Relaxed structures: P-4m2 HgCdTe2(100) [zincblende (110)] on Pnnm InS(010)

3 cells of HgCdTe2(100) on 5 of InS(010), with [010] along [100]; the film is strained by +0.5% and −2.6% in the plane and +0.7% along its normal. The learned potential PET-MAD placed the film on the substrate, for up to three pairs of terminations. DFT then relaxed up to 6 Å on each side of the interface, with the rest of the substrate held and the rest of the film rigid, and the same atoms of each slab alone.

The strained slab of P-4m2 HgCdTe2(100) [zincblende (110)] alone (15 Cd, 15 Hg and 30 Te atoms), relaxed in r2SCAN+rVV10:
60
Lattice="0 4.4877 0 -19.772 0 0 0 0 34.56" pbc="T T F"
Te -19.674 0.2 6.608
Te -13.084 0.2 6.608
Te -6.493 0.2 6.608
Cd -18.31 2.445 7.463
Cd -11.72 2.445 7.463
Cd -5.129 2.445 7.463
Hg -14.439 0.191 9.043
Hg -7.849 0.191 9.043
Hg -1.258 0.191 9.043
Te -16.193 2.436 9.229
Te -9.603 2.436 9.229
Te -3.012 2.435 9.229
Te -19.552 0.186 11.489
Te -12.961 0.186 11.489
Te -6.37 0.186 11.489
Cd -17.869 2.43 11.486
Cd -11.278 2.43 11.486
Cd -4.687 2.43 11.486
Hg -14.568 0.15 13.811
Hg -7.977 0.15 13.811
Hg -1.387 0.15 13.811
Te -16.277 2.397 13.806
Te -9.686 2.397 13.806
Te -3.096 2.397 13.806
Te -19.552 0.186 16.131
Te -12.961 0.186 16.131
Te -6.37 0.186 16.131
Cd -17.869 2.43 16.128
Cd -11.278 2.43 16.128
Cd -4.687 2.43 16.128
Te -16.277 2.397 18.448
Te -9.686 2.397 18.448
Te -3.096 2.397 18.448
Hg -14.568 0.15 18.453
Hg -7.977 0.15 18.453
Hg -1.387 0.15 18.453
Te -19.552 0.186 20.772
Te -12.961 0.186 20.772
Te -6.37 0.186 20.772
Cd -17.869 2.43 20.77
Cd -11.278 2.43 20.77
Cd -4.687 2.43 20.77
Hg -14.568 0.15 23.095
Hg -7.977 0.15 23.095
Hg -1.387 0.15 23.095
Te -16.277 2.397 23.09
Te -9.686 2.397 23.09
Te -3.096 2.397 23.09
Te -19.486 0.146 25.377
Te -12.896 0.146 25.377
Te -6.305 0.146 25.377
Cd -17.772 2.389 25.499
Cd -11.181 2.389 25.499
Cd -4.59 2.389 25.499
Hg -15.026 0.137 27.127
Hg -8.435 0.137 27.127
Hg -1.844 0.137 27.127
Te -16.414 2.385 27.965
Te -9.824 2.385 27.965
Te -3.233 2.385 27.965

The interface (15 Cd, 15 Hg, 50 In, 50 S and 30 Te atoms), relaxed in r2SCAN+rVV10:
160
Lattice="0 4.4877 0 -19.772 0 0 0 0 64" pbc="T T F"
S -17.81 1.84 7.61
S -13.856 1.84 7.61
S -9.901 1.84 7.61
S -5.947 1.84 7.61
S -1.993 1.84 7.61
In -15.837 0.785 8.595
In -11.882 0.785 8.595
In -7.928 0.785 8.595
In -3.974 0.785 8.595
In -0.019 0.785 8.595
In -15.817 3.924 11.022
In -11.862 3.924 11.022
In -7.908 3.924 11.022
In -3.953 3.924 11.022
In 0.001 3.924 11.022
S -17.795 2.329 11.357
S -13.841 2.329 11.357
S -9.886 2.329 11.357
S -5.932 2.329 11.357
S -1.977 2.329 11.357
S -15.818 0.085 13.454
S -11.863 0.085 13.454
S -7.909 0.085 13.454
S -3.954 0.085 13.454
S 0 0.085 13.454
In -17.795 1.684 13.815
In -13.84 1.684 13.815
In -9.886 1.684 13.815
In -5.932 1.684 13.815
In -1.977 1.684 13.815
In -17.795 2.804 16.365
In -13.84 2.804 16.365
In -9.886 2.804 16.365
In -5.932 2.804 16.365
In -1.977 2.804 16.365
S -15.818 4.403 16.725
S -11.863 4.403 16.725
S -7.909 4.403 16.725
S -3.954 4.403 16.725
S 0 4.403 16.725
S -17.795 2.159 18.804
S -13.84 2.159 18.804
S -9.886 2.159 18.804
S -5.932 2.159 18.804
S -1.977 2.159 18.804
In -15.818 0.56 19.165
In -11.863 0.56 19.165
In -7.909 0.56 19.165
In -3.954 0.56 19.165
In 0 0.56 19.165
In -15.818 3.928 21.715
In -11.863 3.928 21.715
In -7.909 3.928 21.715
In -3.954 3.928 21.715
In 0 3.928 21.715
S -17.795 2.328 22.075
S -13.84 2.328 22.075
S -9.886 2.328 22.075
S -5.932 2.328 22.075
S -1.977 2.328 22.075
S -15.818 0.085 24.154
S -11.863 0.085 24.154
S -7.909 0.085 24.154
S -3.954 0.085 24.154
S 0 0.085 24.154
In -17.795 1.684 24.514
In -13.84 1.684 24.514
In -9.886 1.684 24.514
In -5.932 1.684 24.514
In -1.977 1.684 24.514
In -17.795 2.804 27.065
In -13.84 2.804 27.065
In -9.886 2.804 27.065
In -5.932 2.804 27.065
In -1.977 2.804 27.065
S -15.818 4.403 27.425
S -11.863 4.403 27.425
S -7.909 4.403 27.425
S -3.954 4.403 27.425
S 0 4.403 27.425
S -17.787 2.119 29.541
S -13.879 2.16 29.5
S -9.848 2.179 29.523
S -5.966 2.178 29.521
S -1.945 2.166 29.491
In -11.87 0.662 29.788
In -3.957 0.655 29.797
In -15.825 0.483 29.921
In -7.902 0.499 29.926
In 0.001 0.506 29.899
In -11.549 3.606 31.986
In -3.854 3.663 32.07
In -0.147 3.709 32.415
In -15.664 3.816 32.54
In -7.906 3.914 32.559
S -13.515 2.313 32.749
S -2.115 2.204 32.907
S -5.815 2.488 32.989
S -17.757 2.451 33.097
S -9.83 2.443 33.203
Te -0.644 0.182 35.215
Te -14.867 0.28 35.229
Te -7.726 0.378 35.359
Hg -13.088 2.591 35.364
Hg -18.782 2.463 35.522
Hg -6.046 2.669 35.626
Cd -2.51 0.072 37.353
Te -11.211 2.349 37.416
Cd -9.47 0.082 37.523
Te -4.219 2.335 37.624
Cd -15.904 4.14 37.678
Te -17.48 1.953 37.853
Te -14.344 0.148 39.883
Te -7.753 0.148 39.883
Te -1.162 0.148 39.883
Hg -19.225 2.395 39.888
Hg -12.635 2.395 39.888
Hg -6.044 2.395 39.888
Cd -15.935 0.115 42.205
Cd -9.345 0.115 42.205
Cd -2.754 0.115 42.205
Te -17.618 2.358 42.207
Te -11.027 2.358 42.207
Te -4.437 2.358 42.207
Te -14.344 0.148 44.525
Te -7.753 0.148 44.525
Te -1.162 0.148 44.525
Hg -19.225 2.395 44.53
Hg -12.635 2.395 44.53
Hg -6.044 2.395 44.53
Cd -15.935 0.115 46.847
Cd -9.345 0.115 46.847
Cd -2.754 0.115 46.847
Te -17.618 2.358 46.849
Te -11.027 2.358 46.849
Te -4.437 2.358 46.849
Te -14.344 0.148 49.167
Te -7.753 0.148 49.167
Te -1.162 0.148 49.167
Hg -19.225 2.395 49.172
Hg -12.635 2.395 49.172
Hg -6.044 2.395 49.172
Cd -15.935 0.115 51.489
Cd -9.345 0.115 51.489
Cd -2.754 0.115 51.489
Te -17.618 2.358 51.491
Te -11.027 2.358 51.491
Te -4.437 2.358 51.491
Te -14.265 0.13 53.749
Te -7.675 0.13 53.749
Te -1.084 0.13 53.749
Hg -19.092 2.375 53.933
Hg -12.501 2.375 53.933
Hg -5.911 2.375 53.933
Cd -16.373 0.14 55.531
Cd -9.782 0.14 55.531
Cd -3.192 0.14 55.531
Te -17.764 2.383 56.383
Te -11.173 2.383 56.383
Te -4.582 2.383 56.383

The strained slab of P-4m2 HgCdTe2(100) [zincblende (110)] alone (15 Cd, 15 Hg and 30 Te atoms), relaxed in r2SCAN+rVV10:
60
Lattice="0 4.4877 0 -19.772 0 0 0 0 34.56" pbc="T T F"
Te -14.447 0.137 6.612
Te -7.857 0.137 6.612
Te -1.265 0.137 6.612
Hg -19.687 2.382 7.467
Hg -13.097 2.381 7.466
Hg -6.507 2.381 7.467
Cd -15.839 0.131 9.042
Cd -9.249 0.13 9.043
Cd -2.658 0.131 9.042
Te -17.548 2.375 9.204
Te -10.958 2.374 9.204
Te -4.367 2.375 9.204
Te -14.341 0.128 11.465
Te -7.751 0.128 11.465
Te -1.16 0.128 11.465
Hg -19.223 2.375 11.47
Hg -12.632 2.375 11.47
Hg -6.042 2.375 11.47
Cd -15.933 0.095 13.787
Cd -9.342 0.095 13.787
Cd -2.752 0.095 13.787
Te -17.616 2.338 13.789
Te -11.025 2.338 13.789
Te -4.434 2.338 13.789
Te -14.341 0.128 16.107
Te -7.751 0.128 16.107
Te -1.16 0.128 16.107
Hg -19.223 2.375 16.112
Hg -12.632 2.375 16.112
Hg -6.042 2.375 16.112
Cd -15.933 0.095 18.429
Cd -9.342 0.095 18.429
Cd -2.752 0.095 18.429
Te -17.616 2.338 18.431
Te -11.025 2.338 18.431
Te -4.434 2.338 18.431
Te -14.341 0.128 20.749
Te -7.751 0.128 20.749
Te -1.16 0.128 20.749
Hg -19.223 2.375 20.754
Hg -12.632 2.375 20.754
Hg -6.042 2.375 20.754
Cd -15.933 0.095 23.07
Cd -9.342 0.095 23.07
Cd -2.752 0.095 23.07
Te -17.616 2.338 23.073
Te -11.025 2.338 23.073
Te -4.434 2.338 23.073
Te -14.263 0.11 25.331
Te -7.673 0.11 25.331
Te -1.082 0.11 25.331
Hg -19.09 2.355 25.515
Hg -12.499 2.355 25.515
Hg -5.909 2.355 25.515
Cd -16.371 0.12 27.113
Cd -9.78 0.12 27.113
Cd -3.189 0.12 27.113
Te -17.762 2.363 27.965
Te -11.171 2.363 27.965
Te -4.58 2.363 27.965
